Relaxed point defects in Mg2InSbN4 (Pmn21)

Each is one defect in a periodic cell, named by the atoms that it adds and removes. Nearby atoms may have rearranged, and its site needn't be the most stable one. Unless it was free, the lattice is the bulk crystal's, which may come from another functional.

One interstitial Sb atom (In8Mg16N32Sb9, charge +5), loosely relaxed in r2SCAN:
65
Lattice="6.8313 5.9434 -5.4865 6.8313 -5.9434 -5.4865 -6.8313 5.9434 -5.4865" pbc="T T T"
Mg 5.169 4.976 -13.857
N 3.418 3.79 -13.608
N 5.039 6.928 -13.212
N 6.81 4.035 -13.014
In 3.42 3.647 -11.506
Mg 1.634 6.986 -11.176
Mg 5.199 6.982 -11.171
Mg 1.706 0.94 -10.977
Mg 5.129 0.939 -10.978
Sb 6.79 4.002 -11.02
Mg 8.532 1.104 -10.913
Mg 11.968 1.104 -10.918
Sb 0.133 9.833 -10.927
N 1.875 4.97 -10.603
N 4.955 4.969 -10.592
N 0.054 2.103 -10.466
N 6.781 2.102 -10.469
N 0.018 7.949 -10.369
N 3.417 1.893 -10.347
N 10.25 2.008 -10.317
N 3.416 7.591 -10.116
Sb 3.406 5.541 -9.332
Mg 8.497 -0.968 -8.368
Sb 3.417 2.013 -8.366
In 0.006 2.04 -8.305
In 6.828 2.039 -8.307
Sb 10.25 1.977 -8.326
Mg 1.7 -0.903 -8.181
Mg 5.133 -0.902 -8.18
Mg -1.68 4.938 -8.246
In -0.015 7.894 -8.216
Sb 3.422 8.137 -8.118
N 3.415 4.057 -7.799
N 8.627 0.986 -7.729
N -3.413 3.878 -7.704
N 3.416 -1.892 -7.577
N 1.816 1.102 -7.642
N 5.019 1.103 -7.641
N -1.8 6.89 -7.571
N 1.903 6.919 -7.636
N 4.94 6.926 -7.629
N 6.854 -1.908 -7.528
N -0.102 3.976 -7.427
N 6.937 3.976 -7.43
Mg 1.611 4.94 -7.272
Mg 5.225 4.943 -7.287
Mg 1.665 0.998 -5.574
Mg 5.169 0.998 -5.573
In -3.416 4.015 -5.573
Sb 6.873 -1.942 -5.535
In 3.416 -1.858 -5.393
Sb -0.132 3.889 -5.437
In 3.418 3.872 -5.139
N 1.563 4.966 -5.073
N 5.27 4.967 -5.075
N 3.417 1.772 -4.889
N -0.016 2.004 -4.882
N 1.522 -0.933 -4.839
N 5.311 -0.933 -4.84
N -5.154 4.915 -4.759
N -1.677 4.914 -4.758
Sb 3.419 1.761 -2.903
Mg 1.685 -1.005 -2.759
In 0.022 1.952 -2.729
N 1.806 0.947 -2.084

One interstitial Sb atom (In8Mg16N32Sb9, charge +3), loosely relaxed in r2SCAN:
65
Lattice="6.8313 5.9434 -5.4865 6.8313 -5.9434 -5.4865 -6.8313 5.9434 -5.4865" pbc="T T T"
Sb 6.839 5.511 -14.665
Sb 3.408 7.884 -13.708
N 3.31 3.833 -13.038
N 6.833 4.053 -13.011
N 5.048 7.015 -12.979
Mg 4.889 4.99 -12.776
Mg 1.724 1.033 -11.126
Mg 11.941 1.031 -11.123
Mg 5.095 0.985 -11.031
Mg 8.567 0.984 -11.031
Mg 1.726 6.902 -10.976
Sb 6.833 3.918 -10.906
Mg 5.137 7.078 -10.876
In 3.257 3.832 -10.847
N 5.159 4.962 -10.556
N 6.831 1.996 -10.518
N 0 7.952 -10.514
N 0 2.083 -10.41
N 1.584 4.972 -10.264
N 3.378 7.926 -10.265
N 3.392 1.821 -10.216
N 10.27 1.818 -10.216
In 6.831 1.761 -8.373
Mg 5.071 4.966 -8.381
In 0 7.932 -8.319
Sb 3.406 7.936 -8.278
Mg 5.11 -1.002 -8.222
Mg 8.552 -1.001 -8.222
Sb 3.422 1.94 -8.22
In -0.003 2.209 -8.162
Mg -1.716 5.008 -8.198
Mg 1.717 5.007 -8.199
N 6.831 3.92 -7.913
N -3.432 3.886 -7.709
N 3.432 3.885 -7.708
N 5.024 6.91 -7.694
N 5.018 0.957 -7.563
N 8.644 0.957 -7.562
N -1.797 6.985 -7.613
N 1.798 6.984 -7.613
N 3.523 -2.111 -7.546
N 6.832 -1.877 -7.508
N 1.781 1.068 -7.497
N 0 4.17 -7.446
Mg 1.945 -0.956 -7.275
Sb 6.829 3.74 -5.951
Sb 6.832 -1.919 -5.517
Mg 5.105 0.959 -5.49
In -3.409 3.989 -5.514
In 3.41 3.99 -5.513
Sb -0.001 4.064 -5.458
In 3.577 -2.114 -5.354
Mg 1.693 1.137 -5.389
N 1.674 -0.981 -5.066
N -5.387 4.91 -5.111
N 5.388 4.911 -5.105
N -0.001 2.154 -4.894
N 5.249 -0.97 -4.776
N 3.453 1.984 -4.781
N -1.641 5.002 -4.814
N 1.64 5.001 -4.815
Mg 1.76 -0.976 -2.893
Sb 3.426 1.993 -2.793
In 0 2.04 -2.739
N 1.808 0.969 -2.208

One interstitial Sb atom (In8Mg16N32Sb9, charge +4, atomic moments summing to 0.8 μB), loosely relaxed in r2SCAN:
65
Lattice="6.8313 5.9434 -5.4865 6.8313 -5.9434 -5.4865 -6.8313 5.9434 -5.4865" pbc="T T T"
Sb 6.835 5.601 -14.602
N 6.832 4.106 -13.052
N 5.11 6.956 -13.064
N 3.282 3.812 -13.039
Mg 4.861 4.943 -12.787
Mg 1.734 1.031 -11.136
Mg 11.93 1.031 -11.134
Mg 5.104 0.997 -11.035
Mg 8.559 0.997 -11.034
Mg 1.723 6.902 -10.98
Sb 6.831 3.941 -10.912
Mg 5.15 7.065 -10.902
In 3.244 3.823 -10.85
N 5.148 4.961 -10.567
N 6.831 2.023 -10.511
N 0 7.964 -10.518
N 0 2.039 -10.373
N 1.575 4.963 -10.259
N 3.39 7.919 -10.286
N 3.395 1.82 -10.226
N 10.268 1.819 -10.225
In 6.831 1.79 -8.351
Mg 5.064 4.945 -8.381
In 0.001 7.944 -8.335
Sb 3.419 7.923 -8.292
Mg 5.122 -1.01 -8.218
Mg 8.541 -1.009 -8.218
Sb 3.42 1.923 -8.24
Sb 10.241 1.923 -8.239
Mg -1.722 5.027 -8.193
Mg 1.722 5.026 -8.193
In -0.001 2.303 -8.15
N 6.832 3.938 -7.859
N -3.415 3.861 -7.689
N 3.416 3.861 -7.687
N 5.026 6.886 -7.7
N 3.55 -2.132 -7.552
N 5.01 0.947 -7.566
N 8.652 0.947 -7.565
N 1.72 1.01 -7.58
N -1.794 7.006 -7.62
N 1.795 7.005 -7.62
N 6.832 -1.914 -7.501
N 0 4.226 -7.427
Mg 1.971 -1.002 -7.296
Sb 6.831 3.778 -5.897
Sb 6.832 -1.939 -5.515
Mg 5.108 0.959 -5.494
In -3.406 3.995 -5.492
In 3.407 3.996 -5.491
In 3.588 -2.121 -5.362
Mg 1.681 1.122 -5.416
Sb 0 4.079 -5.441
N 1.683 -0.982 -5.081
N -5.396 4.953 -5.018
N 5.398 4.953 -5.016
N 0 2.155 -4.921
N 5.256 -0.98 -4.773
N 3.44 1.976 -4.801
N -1.64 5.015 -4.807
N 1.64 5.015 -4.807
Mg 1.768 -0.997 -2.895
In 0 2.01 -2.759
Sb 3.413 1.98 -2.806
N 1.806 0.943 -2.214

One interstitial In atom (In9Mg16N32Sb8, charge +3), loosely relaxed in r2SCAN:
65
Lattice="6.8313 5.9434 -5.4865 6.8313 -5.9434 -5.4865 -6.8313 5.9434 -5.4865" pbc="T T T"
Mg 5.113 4.834 -13.644
N 4.977 6.91 -13.262
N 3.371 3.839 -13.177
N 6.829 3.944 -13.014
Mg 5.084 6.91 -11.071
Mg 5.109 1.001 -10.962
Mg 8.551 1.001 -10.963
In 3.409 3.906 -11.013
Sb 6.831 3.957 -11.025
Mg 1.707 6.856 -10.909
Sb -0.001 9.708 -10.88
N 6.83 2.055 -10.414
N 5.213 4.951 -10.415
N 0.001 1.974 -10.338
N 1.607 4.866 -10.344
N 0 7.852 -10.296
N 3.421 7.854 -10.268
N 3.527 1.964 -10.139
N 10.133 1.964 -10.141
Mg 1.81 0.994 -10.019
Mg 11.851 0.995 -10.04
Mg 5.079 4.916 -8.352
In 6.831 1.997 -8.256
Mg -1.753 4.955 -8.273
Mg 1.752 4.955 -8.274
Sb 3.47 7.875 -8.264
Mg 1.717 -1.112 -8.152
Mg 5.127 -0.959 -8.198
Mg 8.534 -0.96 -8.198
Sb 3.546 2.034 -8.145
Sb 10.117 2.031 -8.148
In 0 7.815 -8.123
In 0 2.08 -7.957
N 1.856 0.966 -7.772
N 5.21 6.928 -7.826
N 3.46 -2.106 -7.691
N -3.431 3.927 -7.602
N 3.431 3.929 -7.602
N 0 4.168 -7.58
N -1.884 6.892 -7.559
N 1.884 6.891 -7.559
N 6.831 -1.92 -7.536
N 5.095 1.002 -7.49
N 8.569 1.001 -7.49
N 6.833 4.116 -7.407
Mg 1.745 0.968 -5.58
Sb -0.001 4.144 -5.596
In 3.422 -2.036 -5.528
Sb 6.831 -2.027 -5.541
Mg 5.125 0.913 -5.423
In -3.412 3.986 -5.441
In 3.41 3.987 -5.442
N -0.002 2.136 -5.309
N 5.223 -1.077 -4.856
N 1.619 -0.993 -4.931
N 3.413 1.913 -4.783
N -5.298 4.935 -4.824
N 5.295 4.933 -4.825
N -1.614 4.988 -4.798
N 1.612 4.988 -4.798
In -0.004 2.224 -3.182
Mg 1.753 -1.03 -2.869
Sb 3.361 1.933 -2.779
N 1.621 0.984 -2.356
In 0.011 0.432 -1.003

One interstitial In atom (In9Mg16N32Sb8, charge +1), loosely relaxed in r2SCAN:
65
Lattice="6.8313 5.9434 -5.4865 6.8313 -5.9434 -5.4865 -6.8313 5.9434 -5.4865" pbc="T T T"
Mg 5.307 4.893 -14.036
N 4.937 6.796 -13.059
N 6.788 4.012 -12.948
In 3.388 5.274 -12.232
Mg 1.709 0.981 -10.954
Mg 5.075 0.979 -10.954
Mg 8.5 1.012 -10.999
Mg 11.943 1.014 -11.001
Sb -0.031 3.964 -10.929
Sb 6.814 3.964 -10.929
Mg 1.618 6.926 -10.812
Mg 5.164 6.928 -10.814
N -0.015 2.026 -10.407
N 6.796 2.027 -10.405
N -0.044 7.999 -10.351
N 10.222 1.889 -10.259
N 3.39 7.84 -10.242
N 3.392 1.8 -10.081
In 3.397 3.918 -10.066
N 1.427 4.979 -10.07
N 5.362 4.983 -10.067
Mg 8.308 -1.051 -8.553
N 10.224 -1.994 -8.411
Sb 10.224 1.995 -8.286
Mg 1.685 -1.055 -8.2
Mg 5.102 -1.057 -8.2
In -0.023 1.919 -8.243
In 6.808 1.916 -8.241
Mg -1.768 4.942 -8.236
In -0.034 7.919 -8.177
Sb 3.392 7.896 -8.244
Sb 3.392 1.762 -8.076
Mg 1.576 4.95 -7.982
Mg 5.214 4.95 -7.98
N 3.393 -2.084 -7.671
N 3.394 3.783 -7.731
N 8.681 0.85 -7.575
N -3.438 3.858 -7.628
N -1.859 6.937 -7.57
N 1.783 6.951 -7.561
N 5.003 6.951 -7.562
N 6.83 -1.93 -7.46
N 1.717 0.887 -7.5
N 5.067 0.885 -7.499
N -0.135 3.922 -7.513
N 6.923 3.92 -7.511
In 3.392 -1.998 -5.512
Sb -0.11 3.923 -5.542
Sb 6.897 3.923 -5.54
Mg 1.641 0.918 -5.44
Mg 5.142 0.918 -5.44
In -3.439 3.946 -5.448
In 3.395 3.907 -5.4
N 1.516 4.959 -5.084
N 5.272 4.961 -5.081
N 3.392 1.794 -4.869
N -0.004 2.056 -4.864
N 1.621 -1.042 -4.814
N 5.163 -1.042 -4.813
N -5.23 4.949 -4.802
N -1.647 4.948 -4.803
Sb 3.394 1.938 -2.872
Mg 1.722 -1.002 -2.75
In -0.011 1.977 -2.691
N 1.814 0.993 -2.085

One interstitial In atom (In9Mg16N32Sb8, charge +2, atomic moments summing to 0.7 μB), loosely relaxed in r2SCAN:
65
Lattice="6.8313 5.9434 -5.4865 6.8313 -5.9434 -5.4865 -6.8313 5.9434 -5.4865" pbc="T T T"
Mg 5.238 4.911 -13.958
N 3.393 3.971 -13.515
N 6.782 4.01 -12.976
N 4.924 6.838 -13.019
In 3.392 5.456 -11.981
Mg 1.679 0.915 -10.958
Mg 5.105 0.916 -10.958
Mg 8.506 1.025 -11.02
Mg 11.943 1.026 -11.019
Sb 6.791 3.969 -10.983
Mg 1.541 7.046 -10.83
Mg 5.244 7.046 -10.831
N 0.011 2.046 -10.406
N 6.774 2.045 -10.407
N 10.224 1.915 -10.281
N 1.67 4.971 -10.324
N 5.12 4.971 -10.323
N 3.393 7.795 -10.293
N -0.107 8.04 -10.346
In 3.396 3.644 -10.054
N 3.392 1.595 -10.042
Mg 8.378 -1.032 -8.472
Sb 10.224 2.015 -8.306
Sb 3.392 7.878 -8.271
Mg 1.671 -1.08 -8.226
Mg 5.114 -1.08 -8.226
In -0.015 1.918 -8.236
In 6.8 1.918 -8.237
Mg -1.752 4.941 -8.224
In -0.056 7.924 -8.179
Mg 1.638 4.949 -8.094
Mg 5.149 4.949 -8.092
Sb 3.392 1.672 -8.018
N 3.394 3.722 -7.754
N 3.393 -2.1 -7.691
N -3.438 3.876 -7.65
N -1.856 6.925 -7.555
N 1.773 6.928 -7.607
N 5.012 6.929 -7.607
N 6.834 -1.933 -7.488
N 1.693 0.845 -7.462
N 5.092 0.845 -7.462
N 8.693 0.894 -7.533
N -0.066 3.95 -7.546
N 6.852 3.949 -7.546
Sb -0.039 3.956 -5.554
Sb 6.822 3.955 -5.554
In 3.393 -1.973 -5.517
Sb 6.828 -1.974 -5.496
In -3.439 3.94 -5.48
In 3.392 3.922 -5.453
Mg 1.666 0.936 -5.398
Mg 5.119 0.935 -5.399
N 1.572 4.984 -5.016
N 5.213 4.985 -5.015
N 0.06 2.098 -4.86
N 1.571 -1.032 -4.803
N 5.215 -1.032 -4.803
N 3.393 1.871 -4.789
N -5.255 4.901 -4.825
N -1.624 4.901 -4.824
Sb 3.39 1.969 -2.78
Mg 1.707 -1.003 -2.738
In 0.01 1.982 -2.693
N 1.808 0.981 -2.068

N in place of one Mg atom (In8Mg15N33Sb8, charge +1), loosely relaxed in r2SCAN:
64
Lattice="6.8313 5.9434 -5.4865 6.8313 -5.9434 -5.4865 -6.8313 5.9434 -5.4865" pbc="T T T"
Mg 5.173 5.005 -13.744
N 3.452 3.971 -13.212
N 6.831 4.024 -12.97
N 5.019 6.937 -13.031
N 2.152 1.245 -11.254
Mg 5.213 0.916 -11.058
In 3.384 4.159 -11.079
Mg 8.511 0.988 -10.973
Mg 11.932 0.984 -10.959
Sb 6.826 3.972 -10.98
Mg 1.676 6.962 -10.971
Mg 5.155 6.93 -10.938
N 3.229 1.819 -10.715
N -0.068 7.98 -10.461
N 6.786 2.059 -10.395
N -0.186 2.179 -10.394
N 5.201 4.928 -10.311
N 1.589 4.976 -10.313
N 10.2 1.902 -10.235
N 3.433 7.797 -10.238
Mg 8.532 -0.964 -8.274
Sb 3.306 1.903 -8.313
In -0.038 1.986 -8.3
In 0.082 7.953 -8.297
Mg 1.716 -1.033 -8.228
Mg 5.1 -1.014 -8.243
In 6.815 1.996 -8.223
Sb 10.238 1.955 -8.242
Mg -1.701 4.94 -8.247
Mg 1.686 4.942 -8.226
Mg 5.106 4.921 -8.231
Sb 3.418 7.887 -8.246
Sb -3.234 8.006 -8.236
N 3.385 3.816 -7.751
N 4.951 0.986 -7.682
N -3.403 3.877 -7.664
N 3.429 -2.094 -7.63
N 1.746 0.955 -7.572
N 8.617 0.988 -7.57
N -1.7 6.931 -7.618
N 1.817 6.91 -7.572
N 5.018 6.883 -7.557
N 6.845 -1.885 -7.497
N -0.005 3.999 -7.484
N 6.818 4.035 -7.507
N -4.788 7.099 -7.116
In 3.405 -1.999 -5.455
Sb 6.776 -1.912 -5.487
Mg 1.68 0.978 -5.465
Mg 5.068 1.009 -5.528
In -3.413 3.906 -5.483
Sb 0.001 3.945 -5.493
In 3.408 3.954 -5.516
Sb 6.842 3.978 -5.503
N 5.168 -0.911 -4.85
N 1.609 4.947 -4.864
N 5.204 4.941 -4.854
N 1.585 -0.973 -4.76
N 0.026 2.043 -4.805
N -1.61 4.935 -4.839
N 3.37 1.911 -4.717
N -5.192 4.72 -4.741
Mg 1.714 -1.051 -2.663
In -0.065 2.026 -2.619

N in place of one Mg atom (In8Mg15N33Sb8, charge +3), loosely relaxed in r2SCAN:
64
Lattice="6.8313 5.9434 -5.4865 6.8313 -5.9434 -5.4865 -6.8313 5.9434 -5.4865" pbc="T T T"
Mg 5.189 4.966 -13.745
N 3.445 3.953 -13.156
N 5.084 6.93 -13.093
N 6.838 3.999 -12.972
N 1.765 1.718 -11.14
Mg 5.142 0.915 -10.998
Mg 11.985 0.885 -11.008
Mg 8.549 0.993 -10.966
Sb 6.845 3.948 -10.984
In 3.444 4.195 -11.03
Mg 5.17 6.942 -10.967
Mg 1.71 7.01 -10.989
Sb 0.031 9.895 -10.979
N 0.522 2.022 -10.561
N 2.969 1.912 -10.509
N 6.78 2.037 -10.393
N -0.057 7.952 -10.438
N 10.334 1.882 -10.256
N 1.644 5.028 -10.3
N 5.25 4.952 -10.294
N 3.452 7.82 -10.252
Mg 5.08 -1.007 -8.274
Mg 8.569 -0.947 -8.308
Sb 10.28 1.951 -8.26
In 0.044 7.924 -8.264
Sb 3.413 7.883 -8.258
Mg 1.719 -1.056 -8.248
In 0.057 1.945 -8.206
Sb 3.296 1.93 -8.22
In 6.82 1.974 -8.224
Mg -1.695 4.912 -8.218
Mg 5.126 4.925 -8.211
Mg 1.706 4.968 -8.199
Sb -3.287 7.993 -8.164
N 3.435 -2.096 -7.658
N 4.945 0.981 -7.675
N 3.39 3.835 -7.708
N -3.381 3.858 -7.66
N 6.853 -1.843 -7.55
N 8.656 0.99 -7.593
N -1.777 6.898 -7.56
N 1.813 6.922 -7.561
N 5.035 6.907 -7.565
N 1.781 0.908 -7.522
N 0.02 3.977 -7.532
N 6.808 3.999 -7.493
Sb 6.905 -1.808 -5.584
In 3.413 -2.036 -5.503
Mg 5.081 0.964 -5.483
In -3.432 3.938 -5.477
In 3.416 3.92 -5.481
Sb 0.014 3.962 -5.52
Mg 1.686 0.935 -5.429
N 0.037 2.052 -4.864
N -1.602 4.924 -4.856
N 1.627 4.943 -4.887
N 5.249 -1.052 -4.831
N 1.62 -1.024 -4.762
N -5.211 4.862 -4.798
N 5.218 4.902 -4.846
N 3.361 1.86 -4.644
Mg 1.707 -1.182 -2.698
In -0.103 2.061 -2.723
N 1.768 1.393 -1.494

N in place of one Mg atom (In8Mg15N33Sb8, charge -1), loosely relaxed in r2SCAN:
64
Lattice="6.8313 5.9434 -5.4865 6.8313 -5.9434 -5.4865 -6.8313 5.9434 -5.4865" pbc="T T T"
Mg 5.133 4.973 -13.677
Sb 3.443 7.904 -13.721
N 3.42 3.872 -13.05
N 6.823 4.038 -12.979
N 5.043 6.935 -13.025
N 2.014 0.699 -11.17
Mg 5.219 0.891 -11.051
N 3.085 1.03 -10.981
Sb 6.827 3.958 -10.995
Mg 5.163 6.935 -10.951
Mg 1.707 6.961 -10.956
Sb 0.026 9.925 -10.955
Mg 8.521 1.008 -10.937
Mg 12.011 1.024 -10.93
In 3.395 4.025 -10.881
N 6.774 2.05 -10.388
N -0.017 7.982 -10.444
N -0.14 2.203 -10.3
N 1.598 5.001 -10.275
N 5.24 4.953 -10.276
N 10.236 1.895 -10.228
N 3.447 7.788 -10.216
Sb 3.394 2.125 -8.313
In 0.024 7.965 -8.283
Mg 8.544 -0.974 -8.177
Mg 5.112 -0.939 -8.211
In 0.052 2.006 -8.197
In 6.828 2.007 -8.197
Mg -1.71 4.974 -8.242
Mg 1.714 5.014 -8.177
Mg 5.152 5.001 -8.173
Sb 3.432 7.918 -8.224
Mg 1.742 -0.941 -8.129
N -3.394 3.879 -7.651
N 3.453 -2.059 -7.636
N 8.652 1.006 -7.554
N 4.995 1.056 -7.628
N 3.43 4.018 -7.59
N -1.777 6.957 -7.605
N 6.829 -1.856 -7.463
N 1.86 1.064 -7.486
N 0.005 4.088 -7.484
N 6.856 4.056 -7.475
N 1.802 6.983 -7.538
N 5.049 6.966 -7.534
Mg 5.107 1.047 -5.552
In 3.447 -2.008 -5.476
Sb 6.793 -1.908 -5.459
In -3.388 3.884 -5.466
Sb 0.018 3.994 -5.494
In 3.447 4.067 -5.478
Mg 1.747 1.03 -5.26
N 1.618 -1.056 -4.869
N -0.031 2.105 -4.915
N 5.179 -0.888 -4.838
N 3.523 2.059 -4.812
N -1.61 4.944 -4.814
N 1.602 4.99 -4.773
N 5.275 5.002 -4.778
N -5.167 4.662 -4.646
Mg 1.725 -1.015 -2.776
Sb 3.456 2 -2.834
N 1.798 0.979 -2.743
In 0.001 2.048 -2.704

N in place of one Mg atom (In8Mg15N33Sb8, charge -3), loosely relaxed in r2SCAN:
64
Lattice="6.8313 5.9434 -5.4865 6.8313 -5.9434 -5.4865 -6.8313 5.9434 -5.4865" pbc="T T T"
Mg 5.143 4.996 -13.707
Sb 3.449 7.917 -13.712
N 3.417 3.97 -13.24
N 5.053 6.955 -13.032
N 6.802 4.024 -12.95
N 1.842 0.71 -11.353
N 2.9 1.02 -11.084
Mg 5.041 1.051 -10.999
Sb 6.809 3.983 -10.962
Mg 5.173 6.962 -10.959
Mg 8.508 1.029 -10.943
Mg 12.019 1.026 -10.921
In 3.46 3.84 -10.945
Sb 0.003 4.047 -10.929
Mg 1.729 6.951 -10.943
Sb 0.045 9.905 -10.929
N 6.767 2.06 -10.373
N -0.006 7.961 -10.413
N -0.164 2.224 -10.261
N 1.637 5.003 -10.302
N 5.296 5.049 -10.259
N 10.238 1.891 -10.221
N 3.467 7.81 -10.217
Sb 3.412 1.925 -8.301
In 0.028 7.959 -8.254
Mg 5.139 -0.938 -8.202
Mg 8.543 -0.945 -8.211
In 0.084 2.01 -8.163
In 6.83 2.009 -8.18
Mg -1.708 4.996 -8.22
Mg 1.763 4.968 -8.218
Mg 5.145 4.967 -8.187
Sb 3.444 7.919 -8.228
Mg 1.73 -0.963 -8.063
N 3.483 -2.064 -7.617
N -3.392 3.895 -7.63
N 3.446 3.9 -7.639
N -1.804 6.977 -7.602
N 6.847 -1.872 -7.459
N 5.087 0.997 -7.518
N 8.66 1.025 -7.545
N 0.015 4.111 -7.496
N 6.88 4.06 -7.457
N 1.823 6.96 -7.545
N 5.048 6.952 -7.523
N 1.803 1.008 -7.36
In 3.472 -2.01 -5.46
Mg 5.145 1.019 -5.498
Sb -0.007 4.064 -5.503
In 3.447 4.05 -5.513
In -3.4 3.934 -5.432
Mg 1.731 1.034 -5.2
N 1.646 -1.09 -4.861
N 3.554 2.048 -4.85
N -0.065 2.178 -4.917
N 5.197 -0.912 -4.807
N -1.634 5.036 -4.82
N 1.606 5.018 -4.807
N 5.284 5.002 -4.809
N -5.177 4.512 -4.512
N 1.802 1.005 -2.898
Sb 3.463 2.063 -2.874
Mg 1.731 -0.998 -2.781
In -0.007 2.047 -2.72

N in place of one Mg atom (In8Mg15N33Sb8, charge +2, atomic moments summing to 0.7 μB), loosely relaxed in r2SCAN:
64
Lattice="6.8313 5.9434 -5.4865 6.8313 -5.9434 -5.4865 -6.8313 5.9434 -5.4865" pbc="T T T"
Mg 5.176 4.967 -13.736
N 3.442 3.959 -13.16
N 5.083 6.943 -13.096
N 6.839 4.011 -12.956
N 1.758 1.612 -11.145
Mg 5.095 0.936 -11.004
Mg 12.022 0.898 -11.008
Mg 8.55 0.998 -10.966
Sb 6.843 3.965 -10.964
In 3.426 4.14 -11.016
Mg 5.167 6.94 -10.965
Mg 1.707 7.001 -10.986
Sb 0.025 9.893 -10.973
N 0.497 1.976 -10.596
N 3 1.926 -10.529
N 6.77 2.043 -10.395
N -0.058 7.953 -10.431
N 10.343 1.892 -10.259
N 1.636 5.036 -10.307
N 5.237 4.956 -10.297
N 3.451 7.823 -10.248
Mg 5.097 -1.006 -8.266
Mg 8.57 -0.943 -8.299
Sb 3.303 1.913 -8.278
Sb 10.279 1.971 -8.26
In 0.032 7.932 -8.252
Sb 3.426 7.89 -8.253
Mg 1.719 -1.054 -8.235
In 0.063 1.942 -8.239
In 6.82 1.989 -8.224
Mg -1.696 4.931 -8.226
Mg 5.122 4.927 -8.214
Mg 1.71 4.969 -8.214
Sb -3.342 7.987 -8.155
N 4.953 0.983 -7.668
N 3.39 3.819 -7.723
N -3.388 3.878 -7.658
N 3.438 -2.088 -7.647
N 8.657 1.003 -7.598
N -1.789 6.917 -7.573
N 1.817 6.929 -7.563
N 5.046 6.913 -7.569
N 6.862 -1.85 -7.549
N 1.785 0.914 -7.53
N 0.018 3.978 -7.541
N 6.815 4.012 -7.488
Sb 6.91 -1.854 -5.571
In 3.41 -2.013 -5.485
Mg 5.08 0.965 -5.485
In -3.429 3.938 -5.474
In 3.417 3.912 -5.494
Sb 0.012 3.966 -5.525
Mg 1.689 0.949 -5.44
N 0.033 2.057 -4.866
N -1.602 4.935 -4.859
N 1.628 4.946 -4.89
N 5.251 -1.041 -4.839
N -5.211 4.827 -4.775
N 5.214 4.907 -4.845
N 1.616 -1.002 -4.728
N 3.364 1.865 -4.653
In -0.054 2.047 -2.709
Mg 1.711 -1.054 -2.613
N 1.79 1.225 -1.533

N in place of one Mg atom (In8Mg15N33Sb8, charge +4, atomic moments summing to 0.7 μB), loosely relaxed in r2SCAN:
64
Lattice="6.8313 5.9434 -5.4865 6.8313 -5.9434 -5.4865 -6.8313 5.9434 -5.4865" pbc="T T T"
Mg 5.176 4.975 -13.733
N 3.439 3.947 -13.153
N 5.079 6.939 -13.092
N 6.828 4.003 -12.981
N 1.77 1.711 -11.135
Mg 5.134 0.929 -11.001
Mg 11.976 0.909 -11.013
Mg 8.549 1.001 -10.97
Sb 6.834 3.957 -10.991
In 3.445 4.188 -11.03
Mg 5.173 6.945 -10.968
Mg 1.714 6.993 -10.989
N 0.529 2.008 -10.552
N 2.977 1.891 -10.502
N 6.777 2.048 -10.405
N -0.047 7.949 -10.417
N 10.327 1.892 -10.26
N 1.646 5.016 -10.299
N 5.245 4.96 -10.299
N 3.442 7.83 -10.248
Mg 5.088 -0.999 -8.268
Mg 8.568 -0.945 -8.298
Sb 10.275 1.947 -8.267
Sb 3.306 1.947 -8.212
In 0.047 1.969 -8.191
In 6.825 1.961 -8.249
Mg -1.688 4.92 -8.228
Mg 5.118 4.941 -8.224
Mg 1.708 4.972 -8.201
In 0.039 7.916 -8.229
Sb 3.417 7.89 -8.248
Sb -3.289 7.992 -8.17
Mg 1.721 -1.038 -8.146
N 3.437 -2.087 -7.665
N 4.953 0.992 -7.669
N 3.397 3.849 -7.701
N -3.385 3.867 -7.676
N 8.651 0.998 -7.589
N -1.783 6.897 -7.563
N 1.817 6.926 -7.565
N 5.036 6.913 -7.568
N 6.856 -1.85 -7.547
N 1.779 0.929 -7.532
N 0.02 3.995 -7.526
N 6.819 4.011 -7.509
Sb 6.905 -1.814 -5.584
In 3.419 -2.031 -5.505
Mg 5.076 0.954 -5.485
In -3.325 3.893 -5.526
In 3.393 3.929 -5.479
Sb 6.751 3.896 -5.537
Sb 0.027 3.974 -5.517
Mg 1.686 0.953 -5.435
N 0.035 2.063 -4.868
N 1.628 4.961 -4.875
N 5.252 -1.052 -4.834
N 1.618 -1.014 -4.796
N -1.59 4.942 -4.849
N 5.209 4.923 -4.84
N 3.368 1.87 -4.652
N -5.2 4.663 -4.734
Mg 1.713 -1.185 -2.75
In -0.1 2.062 -2.728
N 1.769 1.364 -1.483
